Relaxed crystal structures

Cu2ZnSiTeSe3 (P1), relaxed in r2SCAN:
{"group": "P1", "cell": {"a": 5.663, "b": 5.669, "c": 6.92, "alpha": 65.18, "beta": 65.3, "gamma": 89.7}, "sites": [["Cu", "1a", 0.015, 0.015, 0.99], ["Cu", "1a", 0.7594, 0.2308, 0.5135], ["Zn", "1a", 0.2339, 0.7592, 0.5092], ["Si", "1a", 0.4935, 0.4938, 0.9928], ["Te", "1a", 0.628, 0.615, 0.2488], ["Se", "1a", 0.1324, 0.1414, 0.2369], ["Se", "1a", 0.8571, 0.3776, 0.7572], ["Se", "1a", 0.3855, 0.8645, 0.7562]]}
